Relaxed surfaces of Pt (Fm-3m)

Miller indices refer to the conventional cell with roughly a = 3.9 Å. A slab's termination, or an adsorbate's site, needn't be the most stable one. Unless it was free, the lattice is the bulk crystal's, which may come from another functional.

A (111) slab (Pt4), relaxed in r2SCAN:
4
Lattice="2.786 0 0 -1.393 2.4128 0 0 0 21.0444" pbc="T T F"
Pt 0 0 7.103
Pt 0 1.609 9.395
Pt 1.393 0.804 11.649
Pt 0 0 13.941

A (111) slab with CO added as an adsorbate (COPt28), relaxed in r2SCAN with the first 14 atoms held:
30
Lattice="-1.393 7.2383 0 -6.9651 2.4128 0 0 0 21.0444" pbc="T T F"
Pt 0 0 5.853
Pt -4.179 2.413 5.853
Pt -1.393 2.413 5.853
Pt -5.572 4.826 5.853
Pt -2.786 4.826 5.853
Pt -6.965 7.238 5.853
Pt -4.179 7.238 5.853
Pt -2.786 1.609 8.145
Pt -6.965 4.021 8.145
Pt -4.179 4.021 8.145
Pt -1.393 4.021 8.145
Pt -5.572 6.434 8.145
Pt -2.786 6.434 8.145
Pt -6.965 8.847 8.145
Pt -1.392 0.806 10.417
Pt -5.541 3.209 10.404
Pt -2.788 3.217 10.417
Pt -6.988 5.607 10.405
Pt -1.393 5.63 10.379
Pt -4.188 5.66 10.404
Pt -5.571 8.04 10.417
Pt -5.572 4.825 12.676
Pt -2.791 4.871 12.671
Pt -7.002 7.211 12.671
Pt -8.316 9.632 12.671
Pt -4.199 2.435 12.792
Pt -1.364 2.419 12.794
Pt -4.188 7.209 12.793
C -2.784 1.608 14.094
O -2.786 1.609 15.273

A (111) slab with CO added as an adsorbate (COPt28), relaxed in r2SCAN with the first 14 atoms held:
30
Lattice="-1.393 7.2383 0 -6.9651 2.4128 0 0 0 21.0444" pbc="T T F"
Pt 0 0 5.853
Pt -4.179 2.413 5.853
Pt -1.393 2.413 5.853
Pt -5.572 4.826 5.853
Pt -2.786 4.826 5.853
Pt -6.965 7.238 5.853
Pt -4.179 7.238 5.853
Pt -2.786 1.609 8.145
Pt -6.965 4.021 8.145
Pt -4.179 4.021 8.145
Pt -1.393 4.021 8.145
Pt -5.572 6.434 8.145
Pt -2.786 6.434 8.145
Pt -6.965 8.847 8.145
Pt -1.386 0.793 10.417
Pt -5.595 3.193 10.421
Pt -2.795 3.221 10.376
Pt -6.965 5.63 10.38
Pt -4.178 5.631 10.407
Pt -1.376 5.638 10.413
Pt -5.528 8.021 10.426
Pt -4.195 2.416 12.678
Pt -1.376 2.464 12.658
Pt -5.565 4.822 12.673
Pt -2.783 4.772 12.665
Pt -6.931 7.234 12.677
Pt -6.949 2.423 12.845
Pt -4.18 7.259 12.841
C -2.782 7.088 14.264
O -2.781 7.015 15.428

A (111) slab with CO added as an adsorbate (COPt28), relaxed in r2SCAN with the first 14 atoms held:
30
Lattice="-1.393 7.2383 0 -6.9651 2.4128 0 0 0 21.0444" pbc="T T F"
Pt 0 0 5.853
Pt -4.179 2.413 5.853
Pt -1.393 2.413 5.853
Pt -5.572 4.826 5.853
Pt -2.786 4.826 5.853
Pt -6.965 7.238 5.853
Pt -4.179 7.238 5.853
Pt -2.786 1.609 8.145
Pt -6.965 4.021 8.145
Pt -4.179 4.021 8.145
Pt -1.393 4.021 8.145
Pt -5.572 6.434 8.145
Pt -2.786 6.434 8.145
Pt -6.965 8.847 8.145
Pt -1.392 0.804 10.424
Pt -5.58 3.214 10.399
Pt -2.778 3.21 10.399
Pt -6.983 5.624 10.405
Pt -4.176 5.639 10.399
Pt -1.387 5.648 10.405
Pt -5.557 8.028 10.405
Pt -4.216 2.428 12.667
Pt -5.536 4.85 12.668
Pt -2.779 4.782 12.667
Pt -6.963 7.237 12.683
Pt -1.382 2.431 12.798
Pt -4.198 7.235 12.798
Pt -8.344 9.633 12.799
C -1.39 0.803 14.111
O -1.39 0.803 15.29

A (111) slab with CO added as an adsorbate (COPt28), relaxed in r2SCAN with the first 14 atoms held:
30
Lattice="-1.393 7.2383 0 -6.9651 2.4128 0 0 0 21.0444" pbc="T T F"
Pt 0 0 5.853
Pt -4.179 2.413 5.853
Pt -1.393 2.413 5.853
Pt -5.572 4.826 5.853
Pt -2.786 4.826 5.853
Pt -6.965 7.238 5.853
Pt -4.179 7.238 5.853
Pt -2.786 1.609 8.145
Pt -6.965 4.021 8.145
Pt -4.179 4.021 8.145
Pt -1.393 4.021 8.145
Pt -5.572 6.434 8.145
Pt -2.786 6.434 8.145
Pt -6.965 8.847 8.145
Pt -1.368 0.789 10.437
Pt -5.596 3.201 10.438
Pt -2.785 3.215 10.367
Pt -6.971 5.641 10.38
Pt -4.186 5.616 10.38
Pt -1.392 5.656 10.437
Pt -5.557 8.04 10.38
Pt -4.146 2.411 12.666
Pt -1.406 2.434 12.665
Pt -5.553 4.848 12.669
Pt -2.798 4.795 12.665
Pt -6.948 7.207 12.669
Pt -4.207 7.237 12.668
Pt -8.356 9.647 12.869
C -1.398 7.22 14.697
O -1.403 7.209 15.838
